Relaxed point defects in Sr3Ta2O8 (C2/c)

Each is one defect in a periodic cell, named by the atoms that it adds and removes. Nearby atoms may have rearranged, and its site needn't be the most stable one. Unless it was free, the lattice is the bulk crystal's, which may come from another functional.

O in place of one Sr atom (O49Sr17Ta12, charge -2), loosely relaxed in r2SCAN:
78
Lattice="3.5778 0 -8.9168 -9.8815 0 0.1468 -4.9408 13.6231 0.0734" pbc="T T T"
Sr -3.213 3.869 -8.782
Sr 0.412 5.014 -8.842
Sr -4.547 9.616 -8.764
Sr -3.159 13.167 -8.764
O -0.902 2.951 -8.68
O -5.85 7.519 -8.566
O -1.062 11.916 -8.577
O -2.247 8.587 -8.069
O -7.126 4.138 -8.043
Ta -1.058 1.251 -7.774
O -6.154 12.879 -7.796
Ta -6.109 5.853 -7.708
Ta -1.229 10.329 -7.685
O -3.022 1.529 -7.512
O -8.064 6.458 -7.386
O -3.184 10.916 -7.34
O 0.717 1.014 -7.077
O -4.417 5.291 -6.982
O -9.38 9.81 -6.865
Sr -7.083 2.215 -6.614
Sr -2.343 6.697 -6.622
Sr -7.282 11.242 -6.577
O -0.186 5.425 -6.24
O -5.133 0.875 -6.038
O -5.169 9.899 -6.05
O -1.392 1.933 -5.8
O -6.383 6.489 -5.696
O -11.342 10.976 -5.556
Ta -3.369 1.274 -5.535
Ta -8.338 5.881 -5.401
Ta -3.444 10.402 -5.387
O -7.357 4.128 -5.144
O -2.452 8.623 -5.146
O -7.341 13.138 -5.124
O -3.62 2.961 -4.668
Sr -0.018 0.504 -4.488
Sr -1.368 4.063 -4.455
O -8.591 7.511 -4.473
O -3.642 12.04 -4.484
Sr -4.995 5.022 -4.41
Sr -6.324 8.621 -4.27
Sr -9.925 9.597 -4.257
Sr -11.196 13.163 -4.299
O -7.621 1.62 -4.169
O -2.735 6.156 -4.219
O -7.636 10.695 -4.128
O -3.85 0.487 -3.6
O -8.888 5.028 -3.547
O -3.937 9.562 -3.505
Ta -7.898 3.249 -3.261
Ta -2.974 7.78 -3.283
O -0.003 2.644 -3.16
Ta -7.853 12.351 -3.224
O -4.932 7.174 -2.985
O -9.781 11.749 -2.905
O -6.161 3.732 -2.602
O -11.131 8.247 -2.456
O -6.139 12.825 -2.547
Sr -4.025 2.441 -2.21
Sr -9.007 6.928 -2.068
Sr -4.045 11.552 -1.977
O -1.95 3.913 -1.888
O -11.776 12.74 -1.893
O -6.918 8.3 -1.699
O -8.227 2.804 -1.341
O -3.254 7.163 -1.305
O -8.117 11.777 -1.196
Ta -10.161 3.283 -1.024
Ta -5.216 7.763 -0.995
Ta -10.087 12.336 -0.89
O -4.355 0.57 -0.841
O -9.13 5.072 -0.609
O -4.208 9.488 -0.647
O -11.966 13.057 -0.445
O -0.724 1.718 -0.326
O -5.489 6.11 -0.113
O -10.413 10.621 -0.12
Sr -11.752 8.594 0.167

O in place of one Sr atom (O49Sr17Ta12, charge -4), loosely relaxed in r2SCAN:
78
Lattice="3.5778 0 -8.9168 -9.8815 0 0.1468 -4.9408 13.6231 0.0734" pbc="T T T"
Sr -4.497 9.611 -8.768
Sr -3.208 3.87 -8.713
Sr -8.11 8.502 -8.672
O -0.973 11.939 -8.574
O -0.954 2.899 -8.517
O -5.869 7.671 -8.393
O -6.419 4.002 -8.298
O -2.202 8.595 -8.075
O -6.772 12.953 -7.862
Ta -5.766 5.827 -7.764
Ta -1.117 1.189 -7.67
Ta -1.204 10.35 -7.691
O -7.836 6.136 -7.463
O -3.117 1.615 -7.411
O -3.145 10.909 -7.344
O 0.579 0.713 -6.948
O -9.382 9.748 -6.863
O -4.188 5.308 -6.764
Sr -7.189 2.193 -6.598
Sr -2.167 6.716 -6.605
Sr -7.288 11.127 -6.551
O -0.051 5.404 -6.242
O -5.226 0.869 -5.954
O -5.126 9.978 -5.999
O -1.438 1.789 -5.688
O -6.274 6.541 -5.645
O -11.295 11.024 -5.579
Ta -3.443 1.229 -5.477
Ta -8.174 5.884 -5.436
Ta -3.385 10.441 -5.373
O -7.246 4.099 -5.189
O -2.406 8.653 -5.159
O -7.523 13.018 -5.139
O -3.633 2.899 -4.571
Sr -1.395 4.053 -4.553
O -8.537 7.553 -4.585
O -3.569 12.06 -4.441
Sr -4.918 5.021 -4.349
Sr -6.243 8.617 -4.251
Sr -9.944 9.546 -4.312
Sr -0.015 0.51 -4.236
O -2.635 6.19 -4.204
O -7.723 10.539 -4.195
O -7.566 1.643 -4.102
Sr -11.211 13.173 -4.111
O -3.819 0.425 -3.48
O -8.599 5.167 -3.528
O -3.857 9.573 -3.493
O 0.115 2.807 -3.395
Ta -2.906 7.794 -3.259
Ta -7.91 12.192 -3.273
Ta -7.815 3.315 -3.229
O -4.852 7.172 -2.953
O -9.812 11.607 -2.907
O -6.144 12.378 -2.688
O -6.05 3.683 -2.541
O -11.073 8.286 -2.444
Sr -3.933 2.363 -2.071
O -1.857 3.882 -2.07
Sr -8.929 7.03 -2.092
Sr -3.912 11.586 -1.959
O -6.824 8.304 -1.686
O -0.197 0.943 -1.65
O -11.7 12.833 -1.633
O -8.293 3.005 -1.333
O -3.147 7.146 -1.308
Ta -10.293 2.777 -1.176
O -8.151 11.763 -1.192
Ta -5.123 7.745 -0.97
Ta -10.089 12.322 -0.85
O -4.225 0.491 -0.676
O -4.132 9.478 -0.639
O -8.319 5.625 -0.408
O -1.777 2.18 -0.09
O -5.268 6.105 -0.056
O -10.421 10.601 -0.063
Sr -6.645 13.327 -0.085
Sr -2.994 4.809 0.031

O in place of one Sr atom (O49Sr17Ta12, charge -1, atomic moments summing to 0.9 μB), loosely relaxed in r2SCAN:
78
Lattice="3.5778 0 -8.9168 -9.8815 0 0.1468 -4.9408 13.6231 0.0734" pbc="T T T"
Sr 0.411 5.013 -8.846
O -0.905 2.956 -8.677
Sr -4.542 9.569 -8.701
Sr -3.112 13.153 -8.696
O -5.854 7.503 -8.577
O -0.996 11.912 -8.596
O -7.13 4.128 -8.062
O -2.236 8.592 -8.059
Ta -1.017 1.272 -7.782
O -5.949 12.828 -7.804
Ta -6.105 5.832 -7.717
Ta -1.199 10.326 -7.687
O -2.996 1.336 -7.586
O -8.061 6.441 -7.393
O -3.149 10.931 -7.348
O 0.751 1.054 -7.067
O -4.415 5.274 -6.991
O -9.36 9.811 -6.861
Sr -7.041 2.235 -6.612
Sr -2.343 6.694 -6.62
Sr -7.269 11.261 -6.579
O -0.188 5.422 -6.244
O -5.126 0.816 -6.093
O -5.151 9.926 -6.062
O -1.425 1.949 -5.863
O -6.379 6.492 -5.707
Ta -3.384 1.252 -5.567
O -11.323 10.994 -5.552
Ta -8.338 5.877 -5.41
Ta -3.424 10.411 -5.385
O -7.347 4.131 -5.144
O -2.447 8.642 -5.146
O -7.309 13.14 -5.12
O -3.662 2.949 -4.742
Sr -0.011 0.531 -4.522
Sr -1.375 4.072 -4.467
O -8.591 7.507 -4.477
Sr -5.007 5.037 -4.412
O -3.609 12.051 -4.45
Sr -6.334 8.62 -4.289
Sr -9.943 9.578 -4.251
Sr -11.203 13.177 -4.302
O -7.601 1.617 -4.165
O -2.742 6.166 -4.214
O -7.683 10.713 -4.123
O -3.874 0.501 -3.652
O -8.896 5.019 -3.555
O -3.957 9.562 -3.524
Ta -7.901 3.25 -3.264
Ta -2.986 7.782 -3.273
Ta -7.864 12.38 -3.263
O -0.008 2.641 -3.183
O -4.951 7.189 -2.986
O -9.831 11.822 -2.846
O -6.172 3.748 -2.589
O -6.176 12.842 -2.559
O -11.145 8.262 -2.448
Sr -4.038 2.462 -2.242
Sr -9.01 6.915 -2.074
Sr -4.151 11.496 -2.038
O -1.962 3.887 -1.899
O -6.931 8.323 -1.689
O -11.846 12.873 -1.604
O -8.236 2.757 -1.351
O -3.267 7.161 -1.309
O -8.098 11.767 -1.179
Ta -10.167 3.264 -1.034
Ta -5.232 7.762 -0.998
O -4.464 0.604 -0.866
Ta -9.937 12.314 -0.834
O -4.209 9.49 -0.656
O -9.112 5.049 -0.618
O -0.726 1.699 -0.333
O -12.027 13.087 -0.263
O -5.506 6.114 -0.117
O -10.465 10.65 -0.09
Sr -6.801 3.886 0.093
Sr -11.755 8.565 0.172

O in place of one Sr atom (O49Sr17Ta12, charge -3, atomic moments summing to 0.9 μB), loosely relaxed in r2SCAN:
78
Lattice="3.5778 0 -8.9168 -9.8815 0 0.1468 -4.9408 13.6231 0.0734" pbc="T T T"
O 1.916 2.344 -8.84
Sr -4.463 9.652 -8.772
Sr -3.249 3.855 -8.708
Sr -8.107 8.537 -8.707
O -0.975 2.907 -8.564
O -0.941 11.953 -8.589
O -6.381 4.01 -8.391
O -5.804 7.676 -8.366
O -2.188 8.611 -8.068
O -6.766 12.983 -7.881
Ta -1.116 1.209 -7.684
Ta -5.843 5.914 -7.672
Ta -1.173 10.365 -7.702
O -7.845 6.106 -7.451
O -3.116 1.625 -7.419
O -3.118 10.954 -7.359
O 0.586 0.739 -6.948
O -9.35 9.763 -6.883
O -4.229 5.351 -6.773
Sr -2.18 6.733 -6.596
Sr -7.264 11.154 -6.558
Sr -7.126 2.126 -6.493
O -0.068 5.424 -6.218
O -5.187 0.781 -5.97
O -5.099 9.96 -6.031
O -1.436 1.827 -5.711
O -6.298 6.55 -5.634
O -11.277 11.005 -5.586
Ta -3.424 1.208 -5.482
Ta -8.215 5.877 -5.387
Ta -3.368 10.438 -5.388
O -7.246 4.093 -5.184
O -2.392 8.646 -5.139
O -7.413 13.049 -5.117
O -3.673 2.886 -4.598
Sr -1.431 4.049 -4.569
O -8.54 7.55 -4.554
O -3.551 12.055 -4.461
Sr -0.041 0.481 -4.276
Sr -4.921 5.038 -4.326
Sr -9.938 9.546 -4.303
O -2.651 6.19 -4.195
Sr -6.236 8.65 -4.241
O -7.729 10.547 -4.224
O -7.533 1.618 -4.073
Sr -11.181 13.127 -4.105
O -3.816 0.395 -3.498
O -8.598 5.165 -3.512
O -3.855 9.575 -3.504
O 0.12 2.817 -3.434
Ta -2.911 7.798 -3.253
Ta -7.863 12.182 -3.266
Ta -7.809 3.294 -3.238
O -4.855 7.189 -2.949
O -9.778 11.588 -2.886
O -6.082 12.294 -2.727
O -6.076 3.711 -2.519
O -11.079 8.28 -2.412
Sr -3.998 2.339 -2.122
O -1.906 3.843 -2.087
Sr -8.939 7.036 -2.088
Sr -3.868 11.564 -1.97
O -0.472 0.97 -1.716
O -6.839 8.284 -1.671
O -11.661 12.861 -1.638
O -8.311 2.908 -1.35
O -3.164 7.127 -1.285
Ta -10.308 2.784 -1.238
O -8.1 11.783 -1.192
Ta -5.13 7.742 -0.959
Ta -10.052 12.335 -0.862
O -4.151 0.497 -0.668
O -4.12 9.474 -0.647
O -8.554 5.484 -0.422
O -5.338 6.099 -0.057
O -10.385 10.616 -0.07
Sr -3.037 4.815 0.01
Sr -6.657 13.308 0.017

O in place of one Ta atom (O49Sr18Ta11, charge +1, atomic moments summing to 1.7 μB), loosely relaxed in r2SCAN:
78
Lattice="3.5778 0 -8.9168 -9.8815 0 0.1468 -4.9408 13.6231 0.0734" pbc="T T T"
O 2.833 1.622 -8.848
O -0.851 2.931 -8.662
O -5.751 7.489 -8.693
O -0.903 11.976 -8.652
Sr -3.186 13.079 -8.724
Sr -4.522 0.41 -8.585
O -2.166 8.595 -8.165
O -7.067 13.188 -7.959
O -7.128 4.162 -7.872
Ta -6.032 5.859 -7.782
Ta -1.141 10.329 -7.776
Ta -1.118 1.305 -7.709
O -8.036 6.625 -7.573
O -3.056 1.889 -7.382
O -3.102 10.916 -7.45
O -4.378 5.296 -7.037
O -9.312 9.846 -6.952
O 0.57 0.787 -6.945
Sr -2.38 6.73 -6.717
Sr -7.207 11.259 -6.534
Sr -7.321 2.259 -6.406
O -0.249 5.563 -6.398
O -5.111 0.932 -6.061
O -5.1 9.924 -6.142
O -6.393 6.368 -5.784
O -1.364 1.961 -5.726
Ta -8.408 6.148 -5.691
O -11.294 11.01 -5.642
Ta -3.377 10.409 -5.473
Ta -3.348 1.35 -5.411
O -2.393 8.629 -5.226
O -7.283 13.216 -5.075
O -7.935 4.273 -5.023
O -8.592 7.64 -4.596
O -3.604 12.06 -4.559
O -3.532 2.978 -4.475
Sr -1.198 4.092 -4.45
Sr -0.059 0.493 -4.369
Sr -4.953 5.012 -4.424
O -2.695 6.109 -4.307
Sr -6.266 8.641 -4.343
Sr -9.933 9.622 -4.288
Sr -11.165 13.116 -4.225
O -7.625 10.708 -4.138
O -7.361 1.698 -3.853
O -8.603 4.992 -3.907
O -3.896 0.447 -3.567
O -3.892 9.536 -3.605
Ta -2.921 7.746 -3.385
Ta -7.851 12.316 -3.192
O -4.894 7.141 -3.103
O -7.321 2.764 -3.024
O -9.831 11.728 -2.894
O -0.583 2.426 -2.713
O -6.071 3.19 -2.717
O -11.065 8.173 -2.545
O -6.136 12.8 -2.514
Sr -8.91 6.837 -2.177
Sr -3.639 2.264 -2.067
Sr -4.023 11.472 -2.148
O -1.836 3.987 -1.818
O -6.882 8.299 -1.816
O -11.809 12.86 -1.589
O -3.24 7.202 -1.399
O -8.131 11.733 -1.24
Ta -5.183 7.786 -1.095
O -8.338 2.453 -0.851
Ta -10.097 12.363 -0.916
Ta -10.072 3.141 -0.764
O -4.171 9.535 -0.739
O -4.093 0.436 -0.621
O -9.111 4.979 -0.646
O -5.494 6.113 -0.257
Sr -3.182 5.109 0.007
Sr -11.682 8.673 -0.013
O -10.343 10.723 -0.025
Sr -6.775 3.957 0.054
Sr -8.065 9.583 0.073

O in place of one Ta atom (O49Sr18Ta11, charge +3), loosely relaxed in r2SCAN:
78
Lattice="3.5778 0 -8.9168 -9.8815 0 0.1468 -4.9408 13.6231 0.0734" pbc="T T T"
O -6.684 1.586 -8.723
Sr -3.218 3.901 -8.735
O -5.732 7.397 -8.741
O -0.89 11.925 -8.664
Sr -3.17 13.089 -8.746
Sr -4.485 0.269 -8.567
O -0.91 2.914 -8.544
O -2.047 8.384 -8.268
O -7.15 4.105 -7.939
O -7.067 13.139 -7.939
Ta -6.048 5.842 -7.759
Ta -1.132 10.274 -7.816
Ta -1.162 1.271 -7.668
O -8.049 6.549 -7.601
O -3.061 10.773 -7.541
O -3.15 1.841 -7.377
O -4.386 5.287 -7.051
O -9.311 9.774 -6.998
O 0.564 0.81 -6.946
Sr -2.361 6.665 -6.698
Sr -7.239 11.219 -6.541
Sr -7.335 2.24 -6.368
O -0.247 5.452 -6.436
O -5.081 9.925 -6.171
O -5.228 0.958 -5.989
O -6.391 6.357 -5.829
O -1.474 1.931 -5.679
Ta -8.424 6.08 -5.705
O -11.284 10.993 -5.697
Ta -3.354 10.397 -5.507
Ta -3.464 1.361 -5.358
O -2.352 8.573 -5.297
O -7.436 13.195 -5.089
O -7.795 4.265 -4.931
O -3.614 12.073 -4.662
O -8.61 7.588 -4.647
Sr -0.159 0.35 -4.496
Sr -1.267 4.053 -4.489
O -3.673 3.014 -4.435
Sr -6.306 8.675 -4.444
Sr -4.982 5.129 -4.268
O -2.661 6.087 -4.292
Sr -9.913 9.622 -4.312
Sr -11.225 13.096 -4.181
O -7.616 10.721 -4.117
O -8.649 4.951 -3.928
O -3.719 9.624 -3.645
O -3.96 0.502 -3.522
O -7.79 1.53 -3.541
Ta -2.83 7.779 -3.453
O -4.827 7.337 -3.218
Ta -7.897 12.335 -3.193
O 0.105 2.578 -2.928
O -9.838 11.727 -2.895
O -8.222 2.541 -2.773
O -10.998 8.137 -2.558
O -6.182 12.86 -2.521
Sr -8.822 6.783 -2.212
Sr -4.036 11.535 -2.21
Sr -4.065 2.36 -2.035
O -6.864 8.33 -1.904
O -1.893 3.542 -1.746
O -5.352 4.896 -1.63
O -11.805 12.832 -1.577
O -3.247 7.181 -1.438
O -8.054 2.279 -1.317
Ta -5.128 7.892 -1.243
O -8.145 11.751 -1.223
O -4.212 9.578 -0.863
Ta -10.096 12.337 -0.894
Ta -10.161 3.193 -0.756
O -9.05 4.817 -0.681
O -4.134 0.467 -0.599
O -5.564 5.944 -0.558
Sr -3.221 5.045 -0.073
Sr -11.668 8.627 -0.043
Sr -8.087 9.546 0.007
O -10.343 10.684 -0.028

O in place of one Ta atom (O49Sr18Ta11, charge -1, atomic moments summing to 1.7 μB), loosely relaxed in r2SCAN:
78
Lattice="3.5778 0 -8.9168 -9.8815 0 0.1468 -4.9408 13.6231 0.0734" pbc="T T T"
Sr 0.409 5.068 -8.828
Sr -4.511 9.517 -8.758
Sr -4.547 0.448 -8.659
O -0.883 2.905 -8.713
Sr -3.176 13.093 -8.744
O -5.792 7.414 -8.622
O -0.895 11.983 -8.639
O -7.169 4.089 -8.116
O -2.14 8.578 -8.087
O -7.061 13.172 -7.963
Ta -1.14 10.333 -7.758
Ta -1.126 1.302 -7.734
Ta -6.125 5.817 -7.625
O -8.043 6.478 -7.462
O -3.077 1.873 -7.415
O -3.086 10.924 -7.441
O 0.571 0.806 -6.987
O -4.401 5.163 -6.99
O -9.311 9.87 -6.918
Sr -2.408 6.677 -6.67
Sr -7.248 2.306 -6.491
Sr -7.223 11.264 -6.52
O -0.251 5.483 -6.353
O -5.095 0.864 -6.09
O -5.095 10.016 -6.124
O -1.377 1.949 -5.768
O -6.197 6.745 -5.822
O -7.163 4.458 -5.566
O -11.289 11.015 -5.611
Ta -3.351 1.339 -5.44
Ta -8.409 5.935 -5.417
Ta -3.368 10.432 -5.439
O -2.415 8.642 -5.2
O -7.267 13.214 -5.059
O -3.591 2.951 -4.518
Sr -5.025 5.072 -4.491
O -8.491 7.639 -4.525
O -3.589 12.095 -4.527
Sr -1.254 4.133 -4.432
Sr -0.058 0.548 -4.348
O -2.723 6.156 -4.255
Sr -6.271 8.65 -4.329
Sr -9.914 9.556 -4.289
Sr -11.166 13.139 -4.202
O -7.646 10.725 -4.142
O -7.437 1.709 -3.886
O -9.008 5.139 -3.795
O -3.905 0.434 -3.578
O -3.903 9.576 -3.592
O -7.26 2.961 -3.352
Ta -2.947 7.774 -3.328
Ta -7.859 12.315 -3.182
O -4.908 7.188 -3.02
O -9.833 11.721 -2.884
O -0.781 2.375 -2.755
O -6.064 3.142 -2.768
O -11.111 8.243 -2.488
O -6.137 12.782 -2.5
Sr -3.609 2.272 -2.102
Sr -8.97 6.823 -2.13
Sr -4.02 11.463 -2.121
O -1.866 4.029 -1.879
O -6.884 8.322 -1.721
O -11.811 12.82 -1.578
O -3.236 7.19 -1.336
O -8.135 11.69 -1.222
O -8.316 2.429 -1.044
Ta -5.195 7.769 -1.038
Ta -10.044 3.164 -0.873
Ta -10.096 12.321 -0.905
O -4.1 0.411 -0.656
O -4.174 9.532 -0.699
O -9.047 4.938 -0.641
O -5.509 6.097 -0.211
O -0.639 1.582 -0.017
Sr -6.846 3.968 0.015
O -10.355 10.686 -0.002
Sr -11.667 8.562 0.139

O in place of one Ta atom (O49Sr18Ta11, charge -3), loosely relaxed in r2SCAN:
78
Lattice="3.5778 0 -8.9168 -9.8815 0 0.1468 -4.9408 13.6231 0.0734" pbc="T T T"
Sr -3.191 13.088 -8.758
Sr -4.559 0.46 -8.661
O -0.82 2.896 -8.668
Sr -4.537 9.473 -8.719
O -5.824 7.379 -8.593
O -0.916 11.983 -8.626
O -7.232 4.068 -8.15
O -2.154 8.569 -8.057
O -7.032 13.143 -7.961
Ta -1.158 10.332 -7.751
Ta -1.091 1.298 -7.733
Ta -6.176 5.718 -7.598
O -8.102 6.526 -7.469
O -3.037 1.855 -7.438
O -3.106 10.916 -7.43
O 0.601 0.775 -6.991
O -4.457 5.103 -6.973
O -9.322 9.877 -6.924
Sr -2.475 6.623 -6.663
Sr -7.225 2.332 -6.483
Sr -7.233 11.261 -6.516
O -0.297 5.55 -6.323
O -5.032 0.807 -6.129
O -5.109 10.029 -6.099
O -1.346 1.931 -5.776
O -7.132 4.602 -5.801
O -6.213 6.815 -5.812
O -11.301 11.002 -5.614
Ta -3.305 1.329 -5.459
Ta -8.436 6.008 -5.46
Ta -3.371 10.424 -5.424
O -2.44 8.625 -5.19
O -7.226 13.191 -5.053
O -3.571 2.945 -4.573
O -8.538 7.696 -4.536
O -3.564 12.069 -4.5
Sr -5.134 4.975 -4.418
Sr 0.049 0.595 -4.33
Sr -1.228 4.109 -4.302
Sr -6.293 8.652 -4.32
Sr -9.942 9.583 -4.258
O -2.785 6.139 -4.247
Sr -11.166 13.211 -4.184
O -7.671 10.72 -4.147
O -7.228 1.734 -3.973
O -8.916 5.154 -3.835
O -3.867 0.442 -3.592
O -3.914 9.567 -3.576
O -7.018 3.105 -3.438
Ta -2.982 7.751 -3.32
Ta -7.846 12.326 -3.195
O -4.946 7.19 -3
O -9.829 11.751 -2.886
O -0.6 2.272 -2.836
O -5.865 3.238 -2.523
O -11.134 8.226 -2.493
O -6.124 12.741 -2.503
Sr -3.587 2.328 -2.113
Sr -9.008 6.784 -2.11
Sr -4.023 11.468 -2.113
O -1.931 4.141 -1.834
O -6.923 8.314 -1.697
O -11.814 12.768 -1.55
O -3.27 7.231 -1.329
O -8.138 11.658 -1.226
Ta -10.138 3.137 -0.978
Ta -5.223 7.772 -1.024
O -8.375 2.411 -0.944
Ta -10.085 12.309 -0.89
O -4.101 0.4 -0.674
O -9.093 4.925 -0.651
O -4.222 9.55 -0.693
O -5.541 6.116 -0.199
O -0.771 1.583 -0.066
Sr -6.853 3.926 -0.133
Sr -3.165 5.064 0.042
O -10.344 10.66 0.007
Sr -11.661 8.543 0.143

O in place of one Ta atom (O49Sr18Ta11, charge -5), loosely relaxed in r2SCAN:
78
Lattice="3.5778 0 -8.9168 -9.8815 0 0.1468 -4.9408 13.6231 0.0734" pbc="T T T"
O -6.845 1.54 -8.76
Sr -4.565 0.523 -8.681
Sr -8.097 8.491 -8.67
Sr -4.592 9.438 -8.704
O -5.874 7.369 -8.579
O -0.933 12.01 -8.624
O -0.378 2.783 -8.438
O -7.252 4.046 -8.312
O -2.178 8.614 -7.99
O -7.124 13.081 -7.975
Ta -1.073 1.21 -7.729
Ta -1.196 10.365 -7.727
Ta -6.096 5.655 -7.595
O -2.984 1.91 -7.52
O -8.11 6.396 -7.531
O -3.156 10.944 -7.44
O 0.49 0.426 -7.019
O -9.361 9.889 -6.903
O -4.388 5.349 -6.801
Sr -7.664 2.42 -6.608
Sr -2.322 6.61 -6.555
Sr -7.272 11.229 -6.505
O -4.969 0.711 -6.195
O -0.181 5.506 -6.162
O -5.163 10.002 -6.096
O -6.918 4.601 -5.931
O -1.365 1.791 -5.784
O -6.384 6.945 -5.779
O -11.344 11.024 -5.616
Ta -3.311 1.302 -5.486
Ta -8.269 6.06 -5.463
Ta -3.427 10.414 -5.431
O -2.455 8.659 -5.152
O -7.287 13.123 -5.022
O -3.553 2.913 -4.611
O -8.652 7.716 -4.522
O -3.619 12.021 -4.482
O -7.68 1.41 -4.367
O -8.679 2.502 -4.436
Sr -0.819 3.928 -4.376
Sr -0.047 0.496 -4.263
Sr -5.085 4.986 -4.255
Sr -11.231 13.233 -4.297
O -2.749 6.181 -4.157
Sr -6.381 8.667 -4.209
Sr -10.015 9.584 -4.221
O -7.762 10.697 -4.13
O -8.431 5.173 -3.804
O -3.931 0.446 -3.616
O -3.99 9.579 -3.584
Ta -3.014 7.788 -3.277
Ta -7.945 12.311 -3.195
O -4.965 7.245 -2.94
O -9.913 11.764 -2.897
O -1.001 2.15 -2.569
O -6.212 12.648 -2.465
O -11.187 8.324 -2.435
Sr -3.461 2.292 -2.138
O -1.094 4.65 -2.075
Sr -9.288 6.546 -2.078
Sr -4.053 11.456 -2.104
O -4.88 4.087 -2.028
O -6.953 8.309 -1.624
O -11.897 12.76 -1.562
O -3.276 7.291 -1.298
O -8.255 2.438 -1.211
O -8.239 11.657 -1.207
Ta -9.992 3.139 -0.977
Ta -5.246 7.793 -0.961
Ta -10.182 12.284 -0.884
O -4.243 0.414 -0.733
O -4.266 9.575 -0.668
O -8.799 4.878 -0.387
Sr -6.564 3.94 -0.341
Sr -3.107 5.046 -0.338
O -5.458 6.192 -0.041
O -10.418 10.621 0.003
Sr -6.759 13.095 0.086

O in place of one Ta atom (O49Sr18Ta11, charge +2, atomic moments summing to 0.9 μB), loosely relaxed in r2SCAN:
78
Lattice="3.5778 0 -8.9168 -9.8815 0 0.1468 -4.9408 13.6231 0.0734" pbc="T T T"
Sr -3.305 3.875 -8.759
O -5.813 7.351 -8.775
Sr -3.166 13.137 -8.762
Sr -4.485 0.33 -8.657
O -0.882 11.96 -8.639
O -0.958 2.924 -8.522
O -2.075 8.396 -8.226
O -7.084 13.156 -7.954
O -7.275 4.235 -7.846
Ta -1.149 10.297 -7.81
Ta -6.124 5.817 -7.718
Ta -1.158 1.283 -7.647
O -8.14 6.668 -7.52
O -3.08 10.813 -7.535
O -3.16 1.837 -7.373
O -4.441 5.247 -7.07
O -9.325 9.811 -6.996
O 0.58 0.854 -6.94
Sr -2.416 6.624 -6.676
Sr -7.236 11.252 -6.534
Sr -7.268 2.272 -6.437
O -0.299 5.44 -6.344
O -5.101 9.896 -6.189
O -5.19 0.87 -6.044
O -6.401 6.38 -5.811
O -1.482 1.934 -5.671
Ta -8.462 6.074 -5.681
O -11.314 10.95 -5.673
Ta -3.391 10.395 -5.496
Ta -3.463 1.34 -5.365
O -2.413 8.546 -5.282
O -7.393 13.201 -5.061
O -7.778 4.291 -4.936
O -3.656 12.078 -4.672
O -8.625 7.562 -4.579
O -3.741 2.985 -4.455
Sr -0.079 0.521 -4.36
Sr -1.285 3.999 -4.372
Sr -6.339 8.661 -4.445
O -2.723 6.065 -4.272
Sr -9.927 9.589 -4.293
Sr -11.199 13.028 -4.251
Sr -5.051 5.106 -4.218
O -7.624 10.715 -4.127
O -7.555 1.552 -3.86
O -8.63 4.9 -3.885
O -3.767 9.625 -3.639
O -3.973 0.478 -3.518
Ta -2.879 7.76 -3.445
O -4.874 7.336 -3.197
Ta -7.88 12.337 -3.199
O -6.943 2.398 -2.993
O -9.816 11.697 -2.889
O -0.028 2.513 -2.766
O -11.044 8.122 -2.556
O -6.168 12.849 -2.508
Sr -8.843 6.722 -2.181
Sr -4.052 11.538 -2.215
Sr -4.203 2.369 -2.031
O -6.908 8.329 -1.877
O -7.122 2.099 -1.696
O -2.173 3.746 -1.676
O -5.454 4.96 -1.575
O -11.802 12.797 -1.605
O -3.303 7.204 -1.408
Ta -5.172 7.9 -1.21
O -8.138 11.757 -1.21
Ta -10.355 3.204 -0.978
Ta -10.085 12.34 -0.9
O -4.276 9.605 -0.85
O -9.124 4.697 -0.721
O -4.126 0.47 -0.59
O -5.645 5.986 -0.483
Sr -3.3 5.089 0.02
Sr -11.69 8.636 -0.044
Sr -8.118 9.531 0.042
O -10.343 10.693 -0.019
O -10.228 1.66 0.115

O in place of one Ta atom (O49Sr18Ta11, charge -2, atomic moments summing to 0.9 μB), loosely relaxed in r2SCAN:
78
Lattice="3.5778 0 -8.9168 -9.8815 0 0.1468 -4.9408 13.6231 0.0734" pbc="T T T"
Sr 0.432 5.063 -8.867
Sr -3.196 13.077 -8.751
Sr -4.577 0.481 -8.688
O -0.868 2.892 -8.716
Sr -4.535 9.493 -8.74
O -5.813 7.401 -8.6
O -0.907 11.993 -8.626
O -7.175 4.076 -8.129
O -2.147 8.57 -8.07
O -7.076 13.165 -7.974
Ta -1.15 10.334 -7.758
Ta -1.132 1.301 -7.744
Ta -6.148 5.759 -7.618
O -3.083 1.865 -7.426
O -8.061 6.486 -7.449
O -3.098 10.911 -7.438
O 0.567 0.794 -6.996
O -4.41 5.154 -6.972
O -9.323 9.863 -6.918
Sr -2.395 6.649 -6.652
Sr -7.258 2.315 -6.552
Sr -7.246 11.266 -6.526
O -0.248 5.486 -6.305
O -5.1 0.872 -6.1
O -5.11 10.038 -6.106
O -1.389 1.944 -5.786
O -6.199 6.777 -5.807
O -7.108 4.501 -5.666
O -11.297 11.021 -5.611
Ta -3.348 1.344 -5.446
Ta -8.398 5.948 -5.419
Ta -3.372 10.432 -5.43
O -2.427 8.644 -5.197
O -7.281 13.204 -5.07
O -3.583 2.946 -4.511
Sr -5.027 5.06 -4.478
O -8.52 7.649 -4.52
O -3.572 12.087 -4.51
Sr -0.053 0.543 -4.367
Sr -1.228 4.106 -4.317
Sr -6.29 8.651 -4.323
Sr -9.934 9.557 -4.284
O -2.736 6.165 -4.247
O -7.677 10.717 -4.158
Sr -11.168 13.163 -4.201
O -7.341 1.759 -3.908
O -8.911 5.121 -3.784
O -3.901 0.433 -3.579
O -3.913 9.578 -3.583
O -7.122 3 -3.385
Ta -2.963 7.774 -3.314
Ta -7.874 12.31 -3.193
O -4.925 7.189 -3.01
O -9.851 11.723 -2.888
O -0.571 2.276 -2.846
O -5.984 3.116 -2.659
O -11.125 8.251 -2.483
O -6.153 12.745 -2.508
Sr -3.441 2.267 -2.08
Sr -9.001 6.811 -2.11
Sr -4.028 11.475 -2.118
O -1.888 4.149 -1.823
O -6.904 8.322 -1.709
O -11.823 12.813 -1.578
O -3.256 7.23 -1.327
O -8.152 11.667 -1.228
O -8.317 2.453 -0.997
Ta -10.094 3.164 -0.989
Ta -5.211 7.773 -1.025
Ta -10.106 12.318 -0.902
O -4.103 0.393 -0.662
O -4.206 9.555 -0.694
O -9.054 4.952 -0.635
O -5.521 6.107 -0.204
O -0.758 1.591 -0.117
Sr -6.866 3.965 0.012
O -10.368 10.676 0
Sr -11.664 8.541 0.158
